Relaxed structures from a DFT study of Au on Ir's site at the coherent twin boundary on (111) in Ir (Fm-3m)

They can include metastable forms and reference structures, such as a clean host or a free molecule. Learned potentials proposed many of the starting structures, and made any amorphous part.

A guest at one site (AuIr191), relaxed in r2SCAN:
192
Lattice="8.1569 -4.7094 0 0 9.4187 0 0 0 35.5277" pbc="T T T"
Ir 4.078 -2.355 -0.003
Ir 6.777 -2.32 -0.003
Au 0 0 -0.003
Ir 2.759 0 -0.003
Ir 5.438 0 -0.003
Ir 6.777 2.32 -0.003
Ir 1.38 2.389 -0.003
Ir 4.078 2.355 -0.003
Ir 0 4.709 -0.003
Ir 2.719 4.709 -0.003
Ir 5.398 4.709 -0.003
Ir 1.38 7.029 -0.003
Ir 5.446 -3.144 2.214
Ir 4.081 -0.787 2.222
Ir 6.798 -0.782 2.222
Ir 2.711 1.565 2.214
Ir 5.435 1.569 2.222
Ir 1.359 3.927 2.222
Ir 4.076 3.922 2.222
Ir 0 6.288 2.214
Ir 2.722 6.278 2.222
Ir 1.382 -0.798 2.259
Ir 0 1.596 2.259
Ir 6.775 3.911 2.259
Ir 6.796 -3.924 4.45
Ir 2.719 -1.57 4.446
Ir 5.44 -1.569 4.446
Ir 1.361 0.786 4.45
Ir 4.078 0.783 4.446
Ir 6.796 0.787 4.446
Ir 0 3.14 4.446
Ir 2.717 3.14 4.446
Ir 5.438 3.14 4.446
Ir 1.361 5.496 4.446
Ir 4.079 5.492 4.446
Ir 0 7.847 4.45
Ir 4.075 -2.353 6.649
Ir 4.081 2.356 6.649
Ir 0 4.706 6.649
Ir 6.796 -2.354 6.657
Ir 0 0 6.655
Ir 2.72 0.001 6.657
Ir 5.438 0 6.655
Ir 1.36 2.355 6.657
Ir 6.798 2.354 6.657
Ir 2.719 4.709 6.655
Ir 5.437 4.71 6.657
Ir 1.359 7.063 6.657
Ir 5.44 -3.141 8.884
Ir 1.36 -0.785 8.883
Ir 4.079 -0.785 8.883
Ir 6.797 -0.784 8.883
Ir 0 1.57 8.883
Ir 2.717 1.569 8.884
Ir 5.437 1.569 8.883
Ir 1.36 3.925 8.883
Ir 4.078 3.924 8.883
Ir 6.797 3.924 8.883
Ir 0 6.281 8.884
Ir 2.719 6.279 8.883
Ir 4.079 -2.355 11.11
Ir 6.798 -2.354 11.112
Ir 0 0 11.112
Ir 2.719 -0.001 11.112
Ir 5.438 0 11.11
Ir 1.359 2.355 11.112
Ir 4.078 2.354 11.11
Ir 6.797 2.355 11.112
Ir 0 4.71 11.11
Ir 2.719 4.709 11.11
Ir 5.438 4.709 11.112
Ir 1.36 7.064 11.112
Ir 6.798 -3.925 13.319
Ir 2.719 -1.57 13.318
Ir 5.438 -1.57 13.319
Ir 1.359 0.785 13.319
Ir 4.079 0.785 13.319
Ir 6.797 0.785 13.319
Ir 0 3.14 13.318
Ir 2.719 3.14 13.319
Ir 5.438 3.139 13.318
Ir 1.359 5.494 13.319
Ir 4.078 5.494 13.319
Ir 0 7.849 13.319
Ir 5.438 -3.14 15.541
Ir 1.36 -0.785 15.541
Ir 4.078 -0.785 15.541
Ir 6.798 -0.785 15.541
Ir 0 1.57 15.541
Ir 2.719 1.57 15.541
Ir 5.438 1.57 15.541
Ir 1.359 3.924 15.541
Ir 4.079 3.924 15.541
Ir 6.797 3.924 15.541
Ir 0 6.279 15.541
Ir 2.719 6.279 15.541
Ir 4.078 -2.355 17.76
Ir 6.797 -2.355 17.76
Ir 0 0 17.76
Ir 2.719 0 17.76
Ir 5.438 0 17.76
Ir 1.359 2.355 17.76
Ir 4.078 2.355 17.76
Ir 6.797 2.355 17.76
Ir 0 4.709 17.76
Ir 2.719 4.709 17.76
Ir 5.438 4.709 17.76
Ir 1.359 7.064 17.76
Ir 6.797 -3.924 19.979
Ir 2.719 -1.57 19.979
Ir 5.438 -1.57 19.979
Ir 1.36 0.785 19.979
Ir 4.078 0.785 19.979
Ir 6.798 0.785 19.979
Ir 0 3.139 19.979
Ir 2.719 3.139 19.979
Ir 5.438 3.14 19.979
Ir 1.359 5.494 19.979
Ir 4.079 5.494 19.979
Ir 0 7.849 19.979
Ir 5.438 -3.139 22.202
Ir 1.359 -0.785 22.201
Ir 4.079 -0.785 22.202
Ir 6.797 -0.785 22.202
Ir 0 1.57 22.201
Ir 2.719 1.57 22.202
Ir 5.438 1.57 22.202
Ir 1.359 3.925 22.202
Ir 4.078 3.924 22.202
Ir 6.798 3.925 22.201
Ir 0 6.279 22.202
Ir 2.719 6.279 22.202
Ir 4.078 -2.354 24.411
Ir 6.797 -2.355 24.408
Ir 0 0 24.409
Ir 2.719 0.001 24.408
Ir 5.438 0 24.41
Ir 1.36 2.354 24.408
Ir 4.079 2.355 24.411
Ir 6.798 2.354 24.408
Ir 0 4.709 24.411
Ir 2.719 4.709 24.41
Ir 5.438 4.71 24.408
Ir 1.359 7.064 24.408
Ir 6.797 -3.924 26.638
Ir 2.717 -1.569 26.636
Ir 5.437 -1.569 26.638
Ir 1.36 0.785 26.638
Ir 4.079 0.785 26.638
Ir 6.797 0.784 26.638
Ir 0 3.137 26.636
Ir 2.719 3.14 26.638
Ir 5.44 3.141 26.636
Ir 1.36 5.494 26.638
Ir 4.078 5.495 26.638
Ir 0 7.849 26.638
Ir 4.081 -2.356 28.872
Ir 6.798 -2.354 28.863
Ir 0 0 28.866
Ir 2.72 -0.001 28.863
Ir 5.438 0 28.866
Ir 1.359 2.356 28.863
Ir 4.075 2.353 28.872
Ir 6.796 2.354 28.863
Ir 0 4.713 28.872
Ir 2.719 4.709 28.866
Ir 5.437 4.709 28.863
Ir 1.36 7.064 28.863
Ir 5.438 -3.14 31.074
Ir 1.361 -0.786 31.071
Ir 4.078 -0.783 31.075
Ir 6.796 -0.787 31.075
Ir 0 1.571 31.071
Ir 2.719 1.57 31.074
Ir 5.44 1.569 31.075
Ir 1.361 3.923 31.075
Ir 4.079 3.927 31.075
Ir 6.796 3.924 31.071
Ir 0 6.279 31.074
Ir 2.717 6.279 31.075
Ir 6.775 -3.911 33.262
Ir 2.711 -1.565 33.307
Ir 5.435 -1.569 33.299
Ir 1.382 0.798 33.262
Ir 4.081 0.787 33.299
Ir 6.798 0.782 33.299
Ir 0 3.13 33.307
Ir 2.722 3.14 33.299
Ir 5.446 3.144 33.307
Ir 1.359 5.491 33.299
Ir 4.076 5.497 33.299
Ir 0 7.823 33.262
